Relaxed structures from a DFT study of Al on Si's site next to Au on Si's site in Si (Fd-3m)

They can include metastable forms, forms that only their symmetry keeps from distorting, and reference structures, such as a clean host or a free molecule. Many lattices were held, and may come from another functional. Learned potentials proposed many of the starting structures, and made any amorphous part.

A supercell with the defect (1 Al, 1 Au and 214 Si atoms, charge -2), relaxed in r2SCAN:
216
Lattice="16.3327 0 0 0 0 16.3327 0 -16.3327 0" pbc="T T T"
Si 0.681 -15.654 0.681
Si 11.577 -15.656 0.668
Si 6.134 -15.648 0.686
Si 3.404 -12.923 0.685
Si 8.85 -12.931 0.677
Si 14.293 -12.94 0.668
Si 0.68 -10.212 0.678
Si 6.123 -10.206 0.684
Si 11.569 -10.213 0.677
Si 3.398 -7.481 0.694
Si 8.844 -7.486 0.684
Si 14.287 -7.498 0.684
Si 0.678 -4.764 0.686
Si 6.118 -4.761 0.694
Si 11.563 -4.768 0.682
Si 3.401 -2.041 0.687
Si 8.851 -2.04 0.677
Si 14.292 -2.043 0.679
Si 4.766 -14.288 2.042
Si 10.214 -14.295 2.032
Si 15.652 -14.29 2.04
Si 2.043 -11.552 2.036
Si 7.486 -11.57 2.041
Si 12.933 -11.575 2.031
Si 15.652 -8.85 2.04
Si 4.762 -8.842 2.048
Si 10.207 -8.849 2.04
Si 7.479 -6.125 2.048
Si 12.927 -6.131 2.039
Si 10.191 -3.407 2.032
Si 15.65 -3.401 2.047
Si 2.039 -0.679 2.049
Si 7.491 -0.682 2.036
Si 12.93 -0.681 2.039
Si 2.039 -6.116 2.057
Si 4.755 -3.399 2.057
Si 14.296 -15.658 3.408
Si 3.403 -15.644 3.404
Si 8.841 -15.648 3.393
Si 0.683 -12.906 3.38
Si 6.121 -12.924 3.406
Si 11.571 -12.933 3.396
Si 3.397 -10.196 3.412
Si 8.843 -10.206 3.404
Si 14.287 -10.206 3.394
Si 0.67 -7.483 3.408
Si 6.114 -7.478 3.413
Si 11.562 -7.485 3.405
Si 8.834 -4.761 3.409
Si 14.281 -4.767 3.401
Si 3.381 -4.744 3.432
Si 0.674 -2.037 3.415
Si 6.127 -2.032 3.401
Si 11.541 -2.042 3.377
Si 2.037 -14.257 4.732
Si 12.889 -3.402 4.725
Si 10.19 -0.68 4.748
Si 7.486 -14.288 4.761
Si 12.929 -14.29 4.76
Si 4.76 -11.56 4.768
Si 10.209 -11.57 4.758
Si 15.652 -11.555 4.75
Si 2.037 -8.831 4.776
Si 7.479 -8.842 4.765
Si 12.928 -8.849 4.76
Si 4.751 -6.113 4.777
Si 10.197 -6.124 4.766
Si 15.649 -6.116 4.772
Si 2.022 -3.38 4.807
Si 7.47 -3.4 4.772
Si 4.765 -0.679 4.762
Si 15.65 -0.68 4.783
Si 11.544 -15.652 6.105
Si 0.701 -15.607 6.091
Si 6.124 -15.644 6.124
Si 3.404 -12.926 6.124
Si 8.843 -12.923 6.123
Si 14.293 -12.913 6.108
Si 0.678 -10.204 6.128
Si 6.116 -10.196 6.13
Si 11.563 -10.207 6.123
Si 3.379 -7.454 6.148
Si 8.833 -7.481 6.129
Si 14.281 -7.486 6.125
Si 11.56 -4.768 6.122
Si 6.096 -4.744 6.146
Si 14.23 -2.061 6.081
Si 3.381 -1.984 6.146
Si 8.84 -2.041 6.127
Si 0.621 -4.723 6.162
Si 12.905 -0.674 7.445
Si 4.795 -14.257 7.491
Si 10.202 -14.288 7.48
Si 15.647 -14.276 7.45
Si 2.039 -11.57 7.488
Si 7.492 -11.552 7.484
Si 12.929 -11.567 7.48
Si 10.192 -8.855 7.484
Si 4.752 -8.831 7.49
Si 15.651 -8.84 7.488
Si 12.893 -6.157 7.489
Si 2.018 -6.076 7.51
Si 7.47 -6.116 7.489
Si 4.721 -3.38 7.506
Si 10.206 -3.402 7.487
Si 15.512 -3.386 7.49
Si 7.479 -0.679 7.488
Si 2.052 -0.562 7.476
Au 0.861 -2.219 8.667
Si 8.847 -15.654 8.847
Si 14.315 -15.686 8.771
Si 3.437 -15.607 8.826
Si 0.683 -12.944 8.845
Si 6.148 -12.906 8.845
Si 11.581 -12.944 8.844
Si 3.399 -10.204 8.85
Si 8.849 -10.212 8.847
Si 14.292 -10.21 8.847
Si 11.544 -7.51 8.845
Si 8.841 -4.764 8.849
Si 14.24 -4.795 8.827
Si 11.577 -2.046 8.844
Si 0.674 -7.473 8.854
Si 6.12 -7.483 8.857
Si 3.366 -4.724 8.906
Si 6.112 -2.037 8.854
Al 15.754 -0.808 10.104
Si 2.077 -14.276 10.213
Si 7.487 -14.29 10.208
Si 12.965 -14.329 10.167
Si 4.777 -11.556 10.208
Si 10.217 -11.578 10.201
Si 15.658 -11.577 10.202
Si 7.488 -8.851 10.208
Si 2.039 -8.84 10.209
Si 12.932 -8.847 10.207
Si 4.756 -6.116 10.211
Si 10.192 -6.14 10.208
Si 15.653 -6.1 10.207
Si 7.48 -3.401 10.21
Si 12.908 -3.439 10.215
Si 4.745 -0.68 10.21
Si 10.214 -0.686 10.202
Si 2.039 -3.387 10.347
Si 0.755 -15.687 11.543
Si 6.119 -15.658 11.564
Si 11.599 -15.671 11.553
Si 14.31 -12.965 11.551
Si 3.419 -12.913 11.567
Si 8.859 -12.94 11.567
Si 0.681 -10.21 11.568
Si 6.133 -10.206 11.573
Si 11.58 -10.221 11.566
Si 3.403 -7.486 11.579
Si 8.844 -7.498 11.573
Si 14.298 -7.478 11.562
Si 0.701 -4.795 11.62
Si 6.127 -4.767 11.579
Si 11.547 -4.783 11.568
Si 3.446 -2.061 11.63
Si 14.304 -2.116 11.556
Si 8.848 -2.043 11.568
Si 4.767 -14.29 12.931
Si 10.23 -14.306 12.915
Si 15.694 -14.33 12.894
Si 2.047 -11.567 12.931
Si 7.496 -11.575 12.927
Si 12.947 -11.594 12.913
Si 10.215 -8.858 12.927
Si 4.767 -8.849 12.932
Si 15.653 -8.847 12.928
Si 7.488 -6.131 12.933
Si 12.93 -6.127 12.93
Si 10.205 -3.409 12.932
Si 7.488 -0.68 12.93
Si 12.958 -0.722 12.903
Si 2.038 -6.157 12.967
Si 4.803 -3.402 12.972
Si 15.645 -3.439 12.952
Si 2.082 -0.674 12.955
Si 3.422 -15.652 14.316
Si 8.859 -15.656 14.283
Si 14.307 -15.671 14.261
Si 0.683 -12.944 14.279
Si 6.132 -12.933 14.289
Si 11.578 -12.94 14.282
Si 3.404 -10.207 14.297
Si 8.851 -10.213 14.291
Si 14.294 -10.221 14.28
Si 0.683 -7.51 14.316
Si 6.122 -7.485 14.298
Si 11.572 -7.494 14.288
Si 3.405 -4.768 14.3
Si 8.845 -4.768 14.297
Si 14.292 -4.783 14.313
Si 0.684 -2.046 14.282
Si 6.151 -2.042 14.32
Si 11.577 -2.044 14.283
Si 7.495 -14.295 15.646
Si 12.945 -14.306 15.63
Si 10.215 -11.576 15.645
Si 15.659 -11.578 15.643
Si 12.933 -8.858 15.645
Si 10.215 -0.689 15.645
Si 15.658 -0.686 15.646
Si 2.048 -14.288 15.658
Si 4.769 -11.57 15.651
Si 2.044 -8.855 15.669
Si 7.487 -8.849 15.653
Si 4.762 -6.124 15.663
Si 10.21 -6.131 15.65
Si 15.652 -6.14 15.667
Si 2.04 -3.402 15.654
Si 7.495 -3.407 15.67
Si 12.928 -3.409 15.655
Si 4.779 -0.68 15.669

A supercell with the defect (1 Au and 215 Si atoms, charge -1), relaxed in r2SCAN:
216
Lattice="16.3327 0 0 0 0 16.3327 0 -16.3327 0" pbc="T T T"
Si 0.68 -15.653 0.681
Si 6.125 -15.652 0.682
Si 11.572 -15.651 0.678
Si 3.403 -12.924 0.681
Si 8.848 -12.924 0.681
Si 14.293 -12.927 0.677
Si 0.683 -10.199 0.676
Si 6.124 -10.195 0.683
Si 11.57 -10.209 0.68
Si 3.404 -7.486 0.679
Si 8.846 -7.486 0.681
Si 14.292 -7.487 0.681
Si 0.681 -4.778 0.684
Si 6.122 -4.774 0.68
Si 11.568 -4.764 0.682
Si 3.402 -2.048 0.682
Si 8.844 -2.046 0.683
Si 14.289 -2.048 0.684
Si 4.765 -14.287 2.039
Si 10.223 -14.287 2.026
Si 15.651 -14.288 2.037
Si 2.043 -11.558 2.038
Si 7.486 -11.56 2.038
Si 12.935 -11.566 2.042
Si 4.763 -8.835 2.046
Si 10.208 -8.847 2.041
Si 15.656 -8.843 2.044
Si 7.484 -6.127 2.047
Si 12.931 -6.125 2.042
Si 4.764 -3.409 2.042
Si 10.205 -3.405 2.045
Si 15.653 -3.412 2.04
Si 2.042 -0.683 2.039
Si 7.487 -0.681 2.041
Si 12.916 -0.684 2.029
Si 2.043 -6.129 2.052
Si 3.402 -15.65 3.396
Si 8.878 -15.653 3.371
Si 14.259 -15.647 3.372
Si 0.684 -12.924 3.395
Si 6.131 -12.926 3.395
Si 11.568 -12.924 3.401
Si 3.409 -10.203 3.401
Si 8.843 -10.202 3.406
Si 14.296 -10.207 3.405
Si 0.684 -7.493 3.416
Si 6.12 -7.476 3.416
Si 11.568 -7.485 3.404
Si 3.398 -4.754 3.415
Si 8.841 -4.763 3.408
Si 14.293 -4.768 3.407
Si 0.674 -2.043 3.397
Si 6.119 -2.043 3.401
Si 11.567 -2.046 3.405
Si 7.54 -14.283 4.71
Si 15.598 -0.686 4.708
Si 2.038 -14.288 4.752
Si 12.924 -14.288 4.76
Si 4.759 -11.575 4.757
Si 10.212 -11.56 4.763
Si 15.656 -11.571 4.765
Si 2.046 -8.859 4.777
Si 7.478 -8.846 4.771
Si 12.936 -8.842 4.764
Si 4.76 -6.109 4.781
Si 10.203 -6.127 4.765
Si 15.66 -6.121 4.772
Si 2.046 -3.372 4.781
Si 7.481 -3.397 4.769
Si 12.926 -3.409 4.766
Si 4.769 -0.67 4.759
Si 10.208 -0.681 4.763
Si 0.595 -15.644 6.036
Si 6.205 -15.646 6.045
Si 11.567 -15.652 6.124
Si 3.444 -12.976 6.12
Si 8.854 -12.926 6.118
Si 14.28 -12.923 6.124
Si 0.701 -10.243 6.144
Si 6.123 -10.221 6.127
Si 11.566 -10.195 6.125
Si 3.402 -7.486 6.135
Si 8.834 -7.476 6.13
Si 14.303 -7.492 6.13
Si 11.569 -4.774 6.127
Si 0.683 -4.749 6.132
Si 6.102 -4.724 6.148
Si 8.848 -2.043 6.131
Si 14.285 -2.045 6.121
Si 3.368 -1.96 6.156
Si 4.847 -14.367 7.4
Si 1.933 -0.557 7.434
Si 10.21 -14.287 7.484
Si 15.634 -14.295 7.471
Si 2.064 -11.634 7.494
Si 7.491 -11.576 7.491
Si 12.925 -11.559 7.484
Si 4.76 -8.86 7.489
Si 15.668 -8.859 7.487
Si 10.203 -8.836 7.487
Si 2.047 -6.111 7.491
Si 7.469 -6.109 7.49
Si 12.936 -6.131 7.488
Si 10.208 -3.409 7.486
Si 15.65 -3.392 7.494
Si 4.743 -3.331 7.507
Si 7.49 -0.671 7.481
Si 12.925 -0.684 7.484
Au 3.433 -15.657 8.82
Si 8.853 -15.651 8.848
Si 14.282 -15.655 8.846
Si 6.128 -12.978 8.805
Si 11.568 -12.924 8.847
Si 3.404 -10.24 8.845
Si 8.848 -10.204 8.84
Si 14.304 -10.22 8.848
Si 0.69 -7.487 8.847
Si 6.115 -7.486 8.847
Si 11.571 -7.486 8.845
Si 14.292 -4.766 8.843
Si 3.4 -4.733 8.85
Si 0.678 -1.99 8.818
Si 11.567 -2.048 8.848
Si 0.708 -13.015 8.863
Si 8.835 -4.755 8.852
Si 6.097 -1.963 8.883
Si 7.496 -14.289 10.211
Si 12.926 -14.29 10.207
Si 4.755 -11.635 10.184
Si 10.211 -11.558 10.206
Si 15.671 -11.601 10.198
Si 2.049 -8.861 10.2
Si 7.472 -8.859 10.203
Si 12.942 -8.845 10.206
Si 4.758 -6.111 10.203
Si 10.198 -6.13 10.207
Si 15.667 -6.114 10.204
Si 7.471 -3.375 10.204
Si 12.923 -3.416 10.208
Si 2.056 -3.338 10.195
Si 10.21 -0.683 10.208
Si 15.629 -0.69 10.215
Si 1.971 -14.447 10.274
Si 4.818 -0.562 10.318
Si 3.386 -13.017 11.539
Si 6.106 -10.244 11.548
Si 0.6 -15.682 11.649
Si 11.568 -15.653 11.57
Si 8.854 -12.925 11.565
Si 14.289 -12.934 11.57
Si 0.69 -10.23 11.559
Si 11.573 -10.2 11.567
Si 3.402 -7.487 11.56
Si 8.833 -7.494 11.565
Si 14.306 -7.484 11.564
Si 11.565 -4.778 11.569
Si 0.699 -4.732 11.55
Si 6.118 -4.749 11.567
Si 14.276 -2.053 11.571
Si 3.433 -1.992 11.573
Si 8.854 -2.044 11.576
Si 6.214 -15.646 11.655
Si 4.778 -14.297 12.947
Si 10.212 -14.288 12.931
Si 2.052 -11.603 12.909
Si 7.484 -11.572 12.926
Si 12.931 -11.563 12.926
Si 4.762 -8.86 12.914
Si 15.663 -8.856 12.919
Si 10.205 -8.844 12.927
Si 2.045 -6.114 12.916
Si 7.478 -6.121 12.922
Si 12.936 -6.133 12.927
Si 4.756 -3.394 12.934
Si 10.21 -3.413 12.929
Si 15.654 -3.403 12.928
Si 12.923 -0.685 12.933
Si 15.606 -14.29 12.976
Si 2.035 -0.69 12.952
Si 7.542 -0.687 12.985
Si 3.403 -15.655 14.3
Si 14.265 -15.66 14.317
Si 8.879 -15.647 14.324
Si 0.679 -12.934 14.293
Si 6.125 -12.924 14.301
Si 11.572 -12.927 14.289
Si 3.401 -10.221 14.278
Si 8.844 -10.207 14.286
Si 14.296 -10.206 14.287
Si 0.686 -7.484 14.276
Si 6.12 -7.492 14.279
Si 11.569 -7.487 14.29
Si 3.407 -4.767 14.292
Si 8.842 -4.769 14.29
Si 14.294 -4.769 14.288
Si 0.679 -2.053 14.306
Si 6.129 -2.045 14.298
Si 11.566 -2.048 14.293
Si 10.208 -11.567 15.647
Si 2.044 -8.846 15.64
Si 7.485 -8.842 15.647
Si 4.762 -6.132 15.647
Si 15.655 -6.132 15.647
Si 2.043 -14.29 15.656
Si 7.489 -14.288 15.658
Si 12.921 -14.289 15.661
Si 4.765 -11.559 15.657
Si 15.656 -11.563 15.651
Si 12.932 -8.848 15.651
Si 10.208 -6.125 15.652
Si 2.042 -3.416 15.659
Si 7.484 -3.41 15.656
Si 12.933 -3.407 15.65
Si 4.765 -0.684 15.657
Si 10.221 -0.684 15.667
Si 15.649 -0.685 15.659
